Relaxed surfaces of BeO (P42/mnm)

Miller indices refer to the conventional cell with roughly a = 4.7 Å, c = 2.7 Å. A slab's termination, or an adsorbate's site, needn't be the most stable one. Unless it was free, the lattice is the bulk crystal's, which may come from another functional.

A (100) slab (12 Be and 12 O atoms), relaxed in r2SCAN:
24
Lattice="2.6835 0 0 0 4.6039 0 0 0 25.6364" pbc="T T F"
O 0 1.478 6.878
Be 0 2.974 7.019
O 1.342 3.741 7.312
Be 1.342 0.815 7.351
O 1.342 0.84 9.131
Be 1.342 3.838 9.052
O 0 3.156 9.629
Be 0 1.482 9.726
Be 0 3.1 11.315
O 0 1.448 11.407
O 1.342 3.746 11.935
Be 1.342 0.806 12.028
Be 1.342 3.798 13.608
O 1.342 0.857 13.701
O 0 3.156 14.229
Be 0 1.504 14.321
Be 0 3.122 15.91
O 0 1.448 16.007
O 1.342 3.764 16.505
Be 1.342 0.766 16.584
O 1.342 0.863 18.324
Be 1.342 3.789 18.285
Be 0 1.63 18.617
O 0 3.126 18.759
